Relaxed crystal structures

Sr2LaTaO6 (P21/c), relaxed in r2SCAN:
{"group": "P2_1/c", "cell": {"a": 5.888, "b": 6.07, "c": 10.257, "beta": 124.74}, "sites": [["Sr", "4e", 0.26, 0.0467, 0.7474], ["La", "2a", 0, 0, 0], ["Ta", "2d", 0.5, 0, 0.5], ["O", "4e", 0.1751, 0.042, 0.275], ["O", "4e", 0.2733, 0.6821, 0.0476], ["O", "4e", 0.3834, 0.2284, 0.0602]]}

Sr2CmTaO6 (P21/c), relaxed in r2SCAN:
{"group": "P2_1/c", "cell": {"a": 5.857, "b": 5.986, "c": 10.174, "beta": 124.88}, "sites": [["Sr", "4e", 0.2599, 0.043, 0.7491], ["Cm", "2a", 0, 0, 0], ["Ta", "2d", 0.5, 0, 0.5], ["O", "4e", 0.1787, 0.0324, 0.2707], ["O", "4e", 0.2721, 0.6884, 0.0458], ["O", "4e", 0.3683, 0.2265, 0.0525]]}

Sr2PaCmO6 (P21/c), relaxed in r2SCAN:
{"group": "P2_1/c", "cell": {"a": 6.026, "b": 6.199, "c": 10.528, "beta": 124.98}, "sites": [["Sr", "4e", 0.2623, 0.0478, 0.7488], ["Cm", "2a", 0, 0, 0], ["Pa", "2d", 0.5, 0, 0.5], ["O", "4e", 0.1481, 0.0483, 0.2599], ["O", "4e", 0.2653, 0.6909, 0.0566], ["O", "4e", 0.3739, 0.2108, 0.0632]]}

Sr2CmTaO6 (R3), relaxed in r2SCAN:
{"group": "R3", "cell": {"a": 5.946, "c": 14.511}, "sites": [["Sr", "3a", 0, 0, 0.272], ["Sr", "3a", 0, 0, 0.7681], ["Cm", "3a", 0, 0, 0.0099], ["Ta", "3a", 0, 0, 0.5063], ["O", "9b", 0.2714, 0.3722, 0.0868], ["O", "9b", 0.7425, 0.6458, 0.9107]]}

Sr2CmTaO6 (P21), relaxed in r2SCAN:
{"group": "P2_1", "cell": {"a": 5.729, "b": 6.076, "c": 10.217, "beta": 124.47}, "sites": [["Sr", "2a", 0.0005, 0, 0.7533], ["Sr", "2a", 0.7473, 0.9478, 0.0077], ["Cm", "2a", 0.2585, 0.055, 0.4913], ["Ta", "2a", 0.5171, -0.0062, 0.2545], ["O", "2a", 0.1896, 0.056, 0.0392], ["O", "2a", 0.8685, 0.9254, 0.4806], ["O", "2a", 0.2155, 0.6491, 0.7743], ["O", "2a", 0.6988, 0.3215, 0.6782], ["O", "2a", 0.4085, 0.2154, 0.815], ["O", "2a", 0.5705, 0.767, 0.6628]]}

Sr2CmTaO6 (Pc), relaxed in r2SCAN:
{"group": "Pc", "cell": {"a": 5.751, "b": 6.102, "c": 10.21, "beta": 124.84}, "sites": [["Sr", "2a", 0, 0.7489, 0], ["Sr", "2a", 0.7426, 0.7015, 0.2555], ["Cm", "2a", 0.248, 0.8003, 0.7359], ["Ta", "2a", 0.5058, 0.7458, 0.5046], ["O", "2a", 0.1875, 0.823, 0.2859], ["O", "2a", 0.8636, 0.6812, 0.726], ["O", "2a", 0.2789, 0.4228, 0.064], ["O", "2a", 0.7679, 0.0938, 0.9734], ["O", "2a", 0.4124, 0.9991, 0.0887], ["O", "2a", 0.5671, 0.5432, 0.9286]]}

Sr2CmTaO6 (P1), relaxed in r2SCAN:
{"group": "P1", "cell": {"a": 5.788, "b": 6.049, "c": 10.167, "alpha": 90.36, "beta": 124.69, "gamma": 90.08}, "sites": [["Cm", "1a", 0, 0, 0], ["Sr", "1a", -0.0012, 0.507, 0.4974], ["Ta", "1a", 0.5089, -0.0034, 0.5038], ["Ta", "1a", 0.492, 0.5034, -0.0011], ["Cm", "1a", 0.2572, 0.0635, 0.7395], ["Sr", "1a", 0.7352, 0.548, 0.7481], ["Sr", "1a", 0.7432, 0.9548, 0.2541], ["Sr", "1a", 0.2596, 0.4519, 0.2485], ["O", "1a", 0.1881, 0.0402, 0.2773], ["O", "1a", 0.8648, 0.9586, 0.7381], ["O", "1a", 0.2586, 0.6822, 0.0456], ["O", "1a", 0.7129, 0.3041, 0.9478], ["O", "1a", 0.3757, 0.2306, 0.0641], ["O", "1a", 0.5953, 0.7853, 0.9309], ["O", "1a", 0.8233, 0.5525, 0.2171], ["O", "1a", 0.1723, 0.441, 0.7757], ["O", "1a", 0.7662, 0.1597, 0.472], ["O", "1a", 0.2876, 0.8309, 0.5682], ["O", "1a", 0.6006, 0.713, 0.4502], ["O", "1a", 0.3928, 0.2595, 0.5732]]}
